Relaxed structures from a DFT study of Ni(cyclo[CCHCHCHCH]) adsorbed on Si-terminated NiSi2(111)

They can include metastable forms and reference structures, such as a clean host or a free molecule. Learned potentials proposed many of the starting structures, and made any amorphous part.

A slab (C5H4Ni37Si72), relaxed in rev-vdW-DF2 with the first 54 atoms held:
118
Lattice="11.5344 0 0 -5.7672 9.9891 0 0 0 27.5" pbc="T T F"
Si 0 2.22 6
Si 3.845 2.22 6
Si 7.69 2.22 6
Si -1.922 5.55 6
Si 1.922 5.55 6
Si 5.767 5.55 6
Si -3.845 8.879 6
Si 0 8.879 6
Si 3.845 8.879 6
Ni 1.922 1.11 6.785
Ni 5.767 1.11 6.785
Ni 9.612 1.11 6.785
Ni 0 4.44 6.785
Ni 3.845 4.44 6.785
Ni 7.69 4.44 6.785
Ni -1.922 7.769 6.785
Ni 1.922 7.769 6.785
Ni 5.767 7.769 6.785
Si 0 0 7.57
Si 3.845 0 7.57
Si 7.69 0 7.57
Si -1.922 3.33 7.57
Si 1.922 3.33 7.57
Si 5.767 3.33 7.57
Si -3.845 6.659 7.57
Si 0 6.659 7.57
Si 3.845 6.659 7.57
Si 1.922 1.11 9.139
Si 5.767 1.11 9.139
Si 9.612 1.11 9.139
Si 0 4.44 9.139
Si 3.845 4.44 9.139
Si 7.69 4.44 9.139
Si -1.922 7.769 9.139
Si 1.922 7.769 9.139
Si 5.767 7.769 9.139
Ni 0 0 9.924
Ni 3.845 0 9.924
Ni 7.69 0 9.924
Ni -1.922 3.33 9.924
Ni 1.922 3.33 9.924
Ni 5.767 3.33 9.924
Ni -3.845 6.659 9.924
Ni 0 6.659 9.924
Ni 3.845 6.659 9.924
Si 0 2.22 10.709
Si 3.845 2.22 10.709
Si 7.69 2.22 10.709
Si -1.922 5.55 10.709
Si 1.922 5.55 10.709
Si 5.767 5.55 10.709
Si -3.845 8.879 10.709
Si 0 8.879 10.709
Si 3.845 8.879 10.709
Si -1.889 3.311 12.28
Si 1.95 3.313 12.28
Si 5.79 3.3 12.272
Si -3.807 6.637 12.279
Si 0.033 6.639 12.28
Si 3.873 6.633 12.274
Si -5.73 9.977 12.274
Si -1.886 9.984 12.272
Si 1.95 9.973 12.262
Ni 5.8 5.505 13.045
Ni -3.79 8.873 13.045
Ni 3.868 8.865 13.035
Ni 0.033 2.198 13.067
Ni 3.867 2.206 13.091
Ni 7.72 2.194 13.059
Ni -1.885 5.528 13.068
Ni 1.957 5.532 13.067
Ni 0.037 8.865 13.059
Si 5.813 7.743 13.749
Si 7.726 4.412 13.843
Si -1.881 7.752 13.844
Si 1.949 1.086 13.891
Si 5.797 1.092 13.863
Si 9.646 1.083 13.857
Si 0.046 4.413 13.868
Si 3.878 4.428 13.891
Si 1.962 7.753 13.856
Si 7.746 2.173 15.44
Si 5.82 5.488 15.44
Si 3.911 8.841 15.399
Si -3.765 8.863 15.44
Si 0.068 8.854 15.44
Si 0.048 2.183 15.469
Si 3.872 2.204 15.482
Si -1.846 5.505 15.462
Si 1.978 5.526 15.469
Ni 5.874 7.707 15.957
Ni 7.758 4.384 16.137
Ni -1.841 7.737 16.137
Ni 1.939 1.067 16.217
Ni 5.807 1.087 16.167
Ni 9.669 1.059 16.164
Ni 0.06 4.405 16.175
Ni 3.889 4.446 16.217
Ni 1.995 7.745 16.163
Si -1.87 3.279 16.897
Si 1.971 3.301 16.918
Si 5.827 3.311 16.894
Si -3.74 6.598 16.902
Si 0.069 6.638 16.897
Si -1.877 9.946 16.894
Si 1.976 9.958 16.882
Si 3.985 6.76 17.001
Si 5.75 9.816 17.002
Ni 5.549 7.894 18.329
C 7.348 6.854 18.703
H 5.911 5.155 19.069
H -3.433 8.948 19.075
C 6.235 6.166 19.311
C -4.148 8.161 19.313
C 5.609 7.033 20.262
C 6.322 8.268 20.264
H 4.759 6.777 20.889
H 6.117 9.13 20.893

A slab (C5H4Ni37Si72), relaxed in rev-vdW-DF2 with the first 54 atoms held:
118
Lattice="11.5344 0 0 -5.7672 9.9891 0 0 0 27.5" pbc="T T F"
Si 0 2.22 6
Si 3.845 2.22 6
Si 7.69 2.22 6
Si -1.922 5.55 6
Si 1.922 5.55 6
Si 5.767 5.55 6
Si -3.845 8.879 6
Si 0 8.879 6
Si 3.845 8.879 6
Ni 1.922 1.11 6.785
Ni 5.767 1.11 6.785
Ni 9.612 1.11 6.785
Ni 0 4.44 6.785
Ni 3.845 4.44 6.785
Ni 7.69 4.44 6.785
Ni -1.922 7.769 6.785
Ni 1.922 7.769 6.785
Ni 5.767 7.769 6.785
Si 0 0 7.57
Si 3.845 0 7.57
Si 7.69 0 7.57
Si -1.922 3.33 7.57
Si 1.922 3.33 7.57
Si 5.767 3.33 7.57
Si -3.845 6.659 7.57
Si 0 6.659 7.57
Si 3.845 6.659 7.57
Si 1.922 1.11 9.139
Si 5.767 1.11 9.139
Si 9.612 1.11 9.139
Si 0 4.44 9.139
Si 3.845 4.44 9.139
Si 7.69 4.44 9.139
Si -1.922 7.769 9.139
Si 1.922 7.769 9.139
Si 5.767 7.769 9.139
Ni 0 0 9.924
Ni 3.845 0 9.924
Ni 7.69 0 9.924
Ni -1.922 3.33 9.924
Ni 1.922 3.33 9.924
Ni 5.767 3.33 9.924
Ni -3.845 6.659 9.924
Ni 0 6.659 9.924
Ni 3.845 6.659 9.924
Si 0 2.22 10.709
Si 3.845 2.22 10.709
Si 7.69 2.22 10.709
Si -1.922 5.55 10.709
Si 1.922 5.55 10.709
Si 5.767 5.55 10.709
Si -3.845 8.879 10.709
Si 0 8.879 10.709
Si 3.845 8.879 10.709
Si -1.888 3.311 12.277
Si 1.953 3.307 12.278
Si 5.801 3.303 12.273
Si -3.802 6.649 12.265
Si 0.032 6.639 12.272
Si 3.866 6.647 12.265
Si -5.735 9.975 12.28
Si -1.884 9.971 12.28
Si 1.952 9.971 12.279
Ni 5.803 5.537 13.008
Ni 0.033 2.203 13.063
Ni 3.885 2.203 13.071
Ni 7.724 2.203 13.064
Ni -1.889 5.534 13.069
Ni 1.956 5.529 13.063
Ni 0.038 8.848 13.077
Ni -3.803 8.86 13.058
Ni 3.873 8.856 13.061
Si 3.885 4.421 13.841
Si 7.725 4.419 13.849
Si 5.806 7.75 13.839
Si 1.96 1.092 13.859
Si 5.805 1.086 13.854
Si 9.652 1.085 13.858
Si 0.035 4.419 13.865
Si -1.887 7.745 13.885
Si 1.961 7.741 13.89
Si 5.828 5.505 15.304
Si -3.777 8.846 15.444
Si 3.887 8.841 15.45
Si 0.065 2.198 15.455
Si 3.925 2.194 15.486
Si 7.754 2.172 15.462
Si -1.882 5.51 15.46
Si 1.985 5.518 15.457
Si 0.054 8.818 15.461
Ni 5.834 1.033 16.136
Ni 3.916 4.424 16.107
Ni 7.734 4.395 16.136
Ni 5.822 7.76 16.118
Ni 1.985 1.079 16.156
Ni 9.681 1.074 16.162
Ni 0.054 4.412 16.168
Ni -1.873 7.723 16.211
Ni 1.977 7.729 16.217
Si -1.885 3.301 16.913
Si 1.998 3.316 16.922
Si 0.052 6.614 16.906
Si -5.704 9.964 16.875
Si -1.862 9.96 16.907
Si 1.984 9.962 16.912
Si 5.863 3.207 17.027
Si -3.782 6.653 16.958
Si 3.858 6.651 16.997
Ni 5.793 5.664 17.557
C 5.528 3.414 18.817
H 3.72 2.178 19.195
C 4.321 3.054 19.441
C 5.944 4.71 19.391
H 6.997 4.97 19.535
C 3.977 4.051 20.39
C 4.95 5.051 20.369
H 3.098 4.031 21.033
H 5.006 5.904 21.044

A slab (C5H4Ni37Si72), relaxed in rev-vdW-DF2 with the first 54 atoms held:
118
Lattice="11.5344 0 0 -5.7672 9.9891 0 0 0 27.5" pbc="T T F"
Si 0 2.22 6
Si 3.845 2.22 6
Si 7.69 2.22 6
Si -1.922 5.55 6
Si 1.922 5.55 6
Si 5.767 5.55 6
Si -3.845 8.879 6
Si 0 8.879 6
Si 3.845 8.879 6
Ni 1.922 1.11 6.785
Ni 5.767 1.11 6.785
Ni 9.612 1.11 6.785
Ni 0 4.44 6.785
Ni 3.845 4.44 6.785
Ni 7.69 4.44 6.785
Ni -1.922 7.769 6.785
Ni 1.922 7.769 6.785
Ni 5.767 7.769 6.785
Si 0 0 7.57
Si 3.845 0 7.57
Si 7.69 0 7.57
Si -1.922 3.33 7.57
Si 1.922 3.33 7.57
Si 5.767 3.33 7.57
Si -3.845 6.659 7.57
Si 0 6.659 7.57
Si 3.845 6.659 7.57
Si 1.922 1.11 9.139
Si 5.767 1.11 9.139
Si 9.612 1.11 9.139
Si 0 4.44 9.139
Si 3.845 4.44 9.139
Si 7.69 4.44 9.139
Si -1.922 7.769 9.139
Si 1.922 7.769 9.139
Si 5.767 7.769 9.139
Ni 0 0 9.924
Ni 3.845 0 9.924
Ni 7.69 0 9.924
Ni -1.922 3.33 9.924
Ni 1.922 3.33 9.924
Ni 5.767 3.33 9.924
Ni -3.845 6.659 9.924
Ni 0 6.659 9.924
Ni 3.845 6.659 9.924
Si 0 2.22 10.709
Si 3.845 2.22 10.709
Si 7.69 2.22 10.709
Si -1.922 5.55 10.709
Si 1.922 5.55 10.709
Si 5.767 5.55 10.709
Si -3.845 8.879 10.709
Si 0 8.879 10.709
Si 3.845 8.879 10.709
Si -1.888 3.308 12.279
Si 1.924 3.338 12.263
Si 5.801 3.332 12.265
Si -3.8 6.64 12.284
Si 0.043 6.63 12.279
Si 3.879 6.649 12.277
Si -5.741 9.969 12.28
Si -1.898 9.961 12.265
Si 1.959 9.959 12.278
Ni 3.844 2.229 12.98
Ni 0.03 2.202 13.08
Ni 7.718 2.202 13.061
Ni -1.87 5.515 13.078
Ni 1.971 5.543 13.11
Ni 5.807 5.535 13.064
Ni 0.031 8.84 13.056
Ni -3.804 8.865 13.068
Ni 3.876 8.86 13.067
Si 5.771 1.094 13.7
Si 1.949 1.092 13.855
Si 9.641 1.085 13.86
Si 0.059 4.415 13.905
Si 3.894 4.434 13.88
Si 7.733 4.421 13.853
Si -1.887 7.729 13.871
Si 1.962 7.766 13.908
Si 5.8 7.757 13.858
Si 3.85 2.227 15.258
Si 7.716 2.178 15.441
Si -3.772 8.832 15.448
Si 0.043 2.185 15.472
Si -1.82 5.481 15.463
Si 2.02 5.537 15.512
Si 5.844 5.547 15.453
Si 0.051 8.817 15.454
Si 3.916 8.838 15.473
Ni 5.712 1.065 15.905
Ni 1.962 1.074 16.164
Ni 9.632 1.07 16.164
Ni 0.117 4.391 16.235
Ni 3.959 4.402 16.206
Ni 7.781 4.407 16.151
Ni -1.85 7.673 16.193
Ni 5.849 7.746 16.17
Ni 1.986 7.79 16.242
Si -1.851 3.286 16.921
Si 5.93 3.294 16.943
Si -3.789 6.604 16.906
Si 0.089 6.625 16.937
Si -1.898 9.847 16.895
Si -5.747 9.96 16.908
Si 7.596 0.091 16.953
Si 2.016 3.277 17
Si 3.918 6.642 16.955
Ni 3.945 2.023 17.519
C 5.936 2.18 18.451
C 6.883 0.97 18.622
H 7.842 1.378 19.012
C 4.929 2.059 19.438
C 6.217 0.157 19.673
H 4.293 2.872 19.795
H 0.838 9.194 20.034
C 5.11 0.798 20.139
H 4.456 0.443 20.935

A slab (C5H4Ni37Si72), relaxed in rev-vdW-DF2 with the first 54 atoms held:
118
Lattice="11.5344 0 0 -5.7672 9.9891 0 0 0 27.5" pbc="T T F"
Si 0 2.22 6
Si 3.845 2.22 6
Si 7.69 2.22 6
Si -1.922 5.55 6
Si 1.922 5.55 6
Si 5.767 5.55 6
Si -3.845 8.879 6
Si 0 8.879 6
Si 3.845 8.879 6
Ni 1.922 1.11 6.785
Ni 5.767 1.11 6.785
Ni 9.612 1.11 6.785
Ni 0 4.44 6.785
Ni 3.845 4.44 6.785
Ni 7.69 4.44 6.785
Ni -1.922 7.769 6.785
Ni 1.922 7.769 6.785
Ni 5.767 7.769 6.785
Si 0 0 7.57
Si 3.845 0 7.57
Si 7.69 0 7.57
Si -1.922 3.33 7.57
Si 1.922 3.33 7.57
Si 5.767 3.33 7.57
Si -3.845 6.659 7.57
Si 0 6.659 7.57
Si 3.845 6.659 7.57
Si 1.922 1.11 9.139
Si 5.767 1.11 9.139
Si 9.612 1.11 9.139
Si 0 4.44 9.139
Si 3.845 4.44 9.139
Si 7.69 4.44 9.139
Si -1.922 7.769 9.139
Si 1.922 7.769 9.139
Si 5.767 7.769 9.139
Ni 0 0 9.924
Ni 3.845 0 9.924
Ni 7.69 0 9.924
Ni -1.922 3.33 9.924
Ni 1.922 3.33 9.924
Ni 5.767 3.33 9.924
Ni -3.845 6.659 9.924
Ni 0 6.659 9.924
Ni 3.845 6.659 9.924
Si 0 2.22 10.709
Si 3.845 2.22 10.709
Si 7.69 2.22 10.709
Si -1.922 5.55 10.709
Si 1.922 5.55 10.709
Si 5.767 5.55 10.709
Si -3.845 8.879 10.709
Si 0 8.879 10.709
Si 3.845 8.879 10.709
Si -1.895 3.313 12.283
Si 1.959 3.314 12.282
Si 5.789 3.307 12.283
Si -3.818 6.631 12.278
Si 0.02 6.645 12.284
Si 3.877 6.634 12.266
Si -5.713 9.977 12.254
Si -1.903 9.98 12.281
Si 1.937 9.986 12.265
Ni 3.894 8.881 12.967
Ni 0.041 2.193 13.062
Ni 3.869 2.207 13.099
Ni 7.721 2.203 13.075
Ni -1.896 5.529 13.072
Ni 1.953 5.534 13.07
Ni 5.788 5.524 13.057
Ni -3.816 8.847 13.081
Ni 0.016 8.873 13.062
Si 0.031 4.413 13.838
Si 1.966 7.771 13.778
Si 1.956 1.076 13.89
Si 5.797 1.097 13.892
Si 9.651 1.086 13.853
Si 3.878 4.437 13.908
Si 7.702 4.426 13.873
Si -1.888 7.742 13.879
Si 5.793 7.732 13.875
Si 3.915 8.843 15.232
Si 0.063 2.164 15.449
Si 3.88 2.221 15.491
Si 7.737 2.167 15.464
Si -1.891 5.492 15.467
Si 5.794 5.528 15.481
Si 1.963 5.551 15.462
Si -3.786 8.838 15.47
Si 0.019 8.874 15.464
Ni 1.953 7.818 16.008
Ni 0.052 4.391 16.122
Ni 1.979 1.058 16.216
Ni 5.794 1.105 16.218
Ni 9.68 1.073 16.157
Ni 7.73 4.385 16.172
Ni 3.878 4.463 16.241
Ni -1.869 7.704 16.19
Ni 5.846 7.74 16.168
Si -1.864 3.299 16.889
Si 1.945 3.289 16.905
Si 5.796 3.33 16.918
Si -3.802 6.612 16.905
Si 0.074 6.604 16.926
Si -1.871 9.922 16.925
Si -5.707 9.945 16.957
Si 1.95 9.975 16.952
Si 3.437 6.539 17.363
Ni 3.874 8.802 17.408
C 0.877 6.802 18.597
C 2.179 6.164 18.939
H 2.208 5.074 19.069
H -0.064 8.659 19.318
C 0.754 7.938 19.382
C 2.744 7.006 20.006
C 1.903 8.074 20.229
H 3.67 6.787 20.538
H 2.068 8.881 20.941
